Relaxed surfaces of Zr5Sb3Ru (P63/mcm)

Miller indices refer to the conventional cell with roughly a = 8.7 Å, c = 5.8 Å. A slab's termination, or an adsorbate's site, needn't be the most stable one. Unless it was free, the lattice is the bulk crystal's, which may come from another functional.

A (10-10) slab (4 Ru, 12 Sb and 20 Zr atoms), relaxed in r2SCAN:
36
Lattice="5.8711 0 0 0 8.6883 0 0 0 28.4573" pbc="T T F"
Sb 1.468 2.463 7.329
Sb 4.403 6.226 7.329
Zr 0 0 8.123
Zr 2.936 0 8.123
Zr 4.403 3.377 8.564
Zr 1.468 5.311 8.564
Zr 1.468 2.127 10.378
Zr 4.403 6.561 10.378
Sb 4.403 0.96 10.505
Ru 0 4.344 10.455
Ru 2.936 4.344 10.455
Sb 1.468 7.729 10.505
Zr 4.403 3.198 12.438
Zr 1.468 5.49 12.438
Zr 0 0 13.003
Zr 2.936 0 13.003
Sb 1.468 2.648 13.378
Sb 4.403 6.04 13.378
Sb 4.403 1.696 15.079
Sb 1.468 6.993 15.079
Zr 0 4.344 15.454
Zr 2.936 4.344 15.454
Zr 1.468 1.146 16.019
Zr 4.403 7.542 16.019
Ru 0 0 18.003
Ru 2.936 0 18.003
Sb 1.468 3.385 17.952
Sb 4.403 5.304 17.952
Zr 4.403 2.217 18.079
Zr 1.468 6.471 18.079
Zr 1.468 0.967 19.894
Zr 4.403 7.721 19.894
Zr 0 4.344 20.334
Zr 2.936 4.344 20.334
Sb 4.403 1.881 21.128
Sb 1.468 6.807 21.128

A (11-20) slab (6 Ru, 18 Sb and 30 Zr atoms), relaxed in r2SCAN:
54
Lattice="5.8711 0 0 0 15.0486 0 0 0 28.1124" pbc="T T F"
Zr 4.403 0 7.703
Sb 4.403 3.106 7.976
Sb 4.403 11.943 7.976
Zr 1.468 2.127 8.758
Sb 4.403 7.524 8.813
Zr 1.468 12.921 8.758
Ru 0.039 0 9.551
Ru 2.896 0 9.551
Zr 2.952 4.996 9.805
Zr 5.854 4.996 9.805
Zr 2.952 10.053 9.805
Zr 5.854 10.053 9.805
Sb 1.468 7.524 10.448
Zr 4.403 1.927 10.824
Zr 4.403 13.122 10.824
Sb 1.468 2.964 11.477
Sb 1.468 12.085 11.477
Zr 1.468 0 11.854
Zr 4.403 7.524 11.87
Sb 4.403 4.547 12.384
Sb 4.403 10.501 12.384
Zr 1.468 5.644 12.905
Zr 1.468 9.405 12.905
Sb 4.403 0 13.139
Zr 0 2.49 14.056
Zr 2.936 2.49 14.056
Ru 0 7.524 14.056
Ru 2.936 7.524 14.056
Zr 0 12.559 14.056
Zr 2.936 12.559 14.056
Sb 1.468 0 14.974
Zr 4.403 5.644 15.208
Zr 4.403 9.405 15.208
Sb 1.468 4.547 15.728
Sb 1.468 10.501 15.728
Zr 1.468 7.524 16.243
Zr 4.403 0 16.258
Sb 4.403 2.964 16.636
Sb 4.403 12.085 16.636
Zr 1.468 1.927 17.289
Zr 1.468 13.122 17.289
Sb 4.403 7.524 17.665
Zr 0.017 4.996 18.308
Zr 2.919 4.996 18.308
Zr 0.017 10.053 18.308
Zr 2.919 10.053 18.308
Ru 2.975 0 18.561
Ru 5.832 0 18.561
Sb 1.468 7.524 19.299
Zr 4.403 2.127 19.354
Zr 4.403 12.921 19.354
Sb 1.468 3.106 20.137
Sb 1.468 11.943 20.137
Zr 1.468 0 20.41

A (21-30) slab (8 Ru, 24 Sb and 40 Zr atoms), relaxed in r2SCAN with the first 32 atoms held:
72
Lattice="5.8711 0 0 0 22.987 0 0 0 28.0167" pbc="T T F"
Zr 0 6.568 11.638
Zr 2.936 6.568 11.638
Zr 1.468 16.837 11.915
Zr 1.468 22.539 11.862
Sb 1.468 13.83 11.985
Sb 1.468 9.204 12.067
Ru 0 1.642 12.586
Ru 2.936 1.642 12.586
Sb 4.403 17.067 13.106
Sb 4.403 12.441 13.188
Zr 4.403 3.732 13.31
Zr 4.403 9.434 13.258
Zr 0 19.703 13.534
Zr 2.936 19.703 13.534
Sb 1.468 4.879 13.708
Zr 1.468 11.524 13.982
Zr 4.403 22.957 14.035
Sb 4.403 6.615 14.309
Zr 0 14.777 14.482
Zr 2.936 14.777 14.482
Zr 1.468 7.761 14.706
Zr 1.468 2.06 14.759
Sb 1.468 22.04 14.829
Sb 1.468 17.414 14.91
Ru 0 9.852 15.43
Ru 2.936 9.852 15.43
Sb 4.403 2.289 15.95
Sb 4.403 20.651 16.032
Zr 4.403 17.643 16.102
Zr 4.403 11.942 16.154
Zr 0 4.926 16.378
Zr 2.936 4.926 16.378
Sb 4.403 19.197 7.438
Zr 4.403 16.101 7.78
Zr 1.468 18.229 8.489
Sb 4.403 13.042 8.623
Zr 0.01 21.302 8.97
Zr 2.925 21.302 8.97
Sb 1.468 0.898 9.068
Zr 1.468 14.085 9.137
Ru 0.043 16.324 9.624
Ru 2.893 16.324 9.624
Sb 4.403 8.827 10.225
Sb 4.403 4.35 10.292
Zr 4.403 1.296 10.477
Zr 4.403 18.503 10.456
Zr 2.953 11.474 10.756
Zr 5.853 11.474 10.756
Sb 1.468 19.641 10.952
Zr 1.468 3.227 11.12
Zr 4.403 14.713 11.218
Sb 4.403 21.393 11.514
Sb 1.468 13.088 16.503
Zr 1.468 19.768 16.798
Zr 4.403 8.267 16.897
Sb 4.403 14.84 17.064
Zr 0.018 0.019 17.26
Zr 2.918 0.019 17.26
Zr 1.468 10.197 17.54
Zr 1.468 15.977 17.561
Sb 1.468 7.143 17.725
Sb 1.468 2.667 17.792
Ru 2.978 18.157 18.393
Ru 5.829 18.157 18.393
Sb 4.403 10.595 18.949
Zr 4.403 20.396 18.88
Zr 2.946 13.178 19.047
Zr 5.861 13.178 19.047
Sb 1.468 21.438 19.394
Zr 4.403 16.252 19.527
Zr 1.468 18.38 20.237
Sb 1.468 15.284 20.578

A (0001) slab (8 Ru, 24 Sb and 40 Zr atoms), relaxed in r2SCAN:
72
Lattice="8.6883 0 0 0 15.0486 0 0 0 26.7423" pbc="T T F"
Zr 4.363 2.513 7.691
Zr 4.363 12.535 7.691
Ru 4.425 7.524 7.755
Sb 3.345 0 8.642
Sb 2.592 4.537 8.642
Sb 2.592 10.512 8.642
Sb 6.985 2.962 8.754
Sb 7.821 7.524 8.837
Sb 6.985 12.086 8.754
Zr 6.389 0 9.166
Zr 1.121 1.945 9.2
Zr 5.401 5.68 9.156
Zr 2.318 7.524 9.157
Zr 5.401 9.369 9.156
Zr 1.121 13.104 9.2
Ru 8.647 0 10.348
Zr 0.015 5 10.283
Zr 0.015 10.048 10.283
Zr 4.364 2.492 10.459
Zr 4.364 12.556 10.459
Ru 4.407 7.524 10.684
Zr 7.605 1.995 11.811
Zr 7.605 13.053 11.811
Sb 5.207 0 11.919
Sb 1.735 3.024 11.867
Sb 6.081 4.586 11.918
Sb 0.988 7.524 11.868
Zr 6.739 7.524 11.855
Sb 6.081 10.463 11.918
Sb 1.735 12.024 11.867
Zr 2.069 0 11.979
Zr 3.234 5.599 12.035
Zr 3.234 9.45 12.035
Ru 8.508 0 13.291
Zr 8.686 5.024 13.332
Zr 8.686 10.025 13.332
Zr 4.346 2.5 13.41
Zr 4.346 12.548 13.41
Ru 4.525 7.524 13.451
Zr 1.111 1.926 14.708
Zr 1.111 13.123 14.708
Sb 6.951 2.938 14.825
Zr 2.276 7.524 14.763
Sb 7.825 7.524 14.824
Sb 6.951 12.11 14.825
Sb 3.357 0 14.874
Zr 6.293 0 14.887
Sb 2.609 4.5 14.876
Zr 5.428 5.529 14.931
Zr 5.428 9.519 14.931
Sb 2.609 10.549 14.876
Ru 8.625 0 16.058
Zr 8.669 5.032 16.283
Zr 8.669 10.016 16.283
Ru 4.385 7.524 16.394
Zr 4.329 2.524 16.459
Zr 4.329 12.525 16.459
Zr 3.223 5.58 17.543
Zr 3.223 9.469 17.543
Zr 2.026 0 17.585
Zr 7.631 1.845 17.586
Zr 6.643 7.524 17.577
Zr 7.631 13.204 17.586
Sb 5.211 0 17.905
Sb 6.047 4.562 17.988
Sb 6.047 10.486 17.988
Sb 1.752 2.988 18.1
Sb 0.999 7.524 18.1
Sb 1.752 12.061 18.1
Ru 8.608 0 18.987
Zr 8.669 5.011 19.052
Zr 8.669 10.038 19.052
